Relaxed crystal structures

PdSnSe (P213), relaxed in r2SCAN:
{"group": "P2_13", "cell": {"a": 6.331}, "sites": [["Pd", "4a", 0.0043, 0.0043, 0.0043], ["Sn", "4a", 0.3807, 0.3807, 0.3807], ["Se", "4a", 0.6249, 0.6249, 0.6249]]}

NiSbS (P213), relaxed in r2SCAN:
{"group": "P2_13", "cell": {"a": 5.933}, "sites": [["Ni", "4a", 0.2669, 0.2669, 0.2669], ["Sb", "4a", 0.6227, 0.6227, 0.6227], ["S", "4a", 0.869, 0.869, 0.869]]}

PdSbS (P213), relaxed in r2SCAN:
{"group": "P2_13", "cell": {"a": 6.244}, "sites": [["Pd", "4a", 0.0084, 0.0084, 0.0084], ["Sb", "4a", 0.3811, 0.3811, 0.3811], ["S", "4a", 0.6114, 0.6114, 0.6114]]}

NiSbSe (P213), relaxed in r2SCAN:
{"group": "P2_13", "cell": {"a": 6.101}, "sites": [["Ni", "4a", 0.2578, 0.2578, 0.2578], ["Sb", "4a", 0.6209, 0.6209, 0.6209], ["Se", "4a", 0.8737, 0.8737, 0.8737]]}

NiSnSe (P213), relaxed in r2SCAN:
{"group": "P2_13", "cell": {"a": 6.062}, "sites": [["Ni", "4a", 0.0133, 0.0133, 0.0133], ["Sn", "4a", 0.372, 0.372, 0.372], ["Se", "4a", 0.6293, 0.6293, 0.6293]]}

PdSbSe (P213), relaxed in r2SCAN:
{"group": "P2_13", "cell": {"a": 6.389}, "sites": [["Pd", "4a", 0.2515, 0.2515, 0.2515], ["Sb", "4a", 0.6283, 0.6283, 0.6283], ["Se", "4a", 0.8675, 0.8675, 0.8675]]}

NiSnS (P213), relaxed in r2SCAN:
{"group": "P2_13", "cell": {"a": 5.884}, "sites": [["Ni", "4a", 0.022, 0.022, 0.022], ["Sn", "4a", 0.375, 0.375, 0.375], ["S", "4a", 0.6267, 0.6267, 0.6267]]}
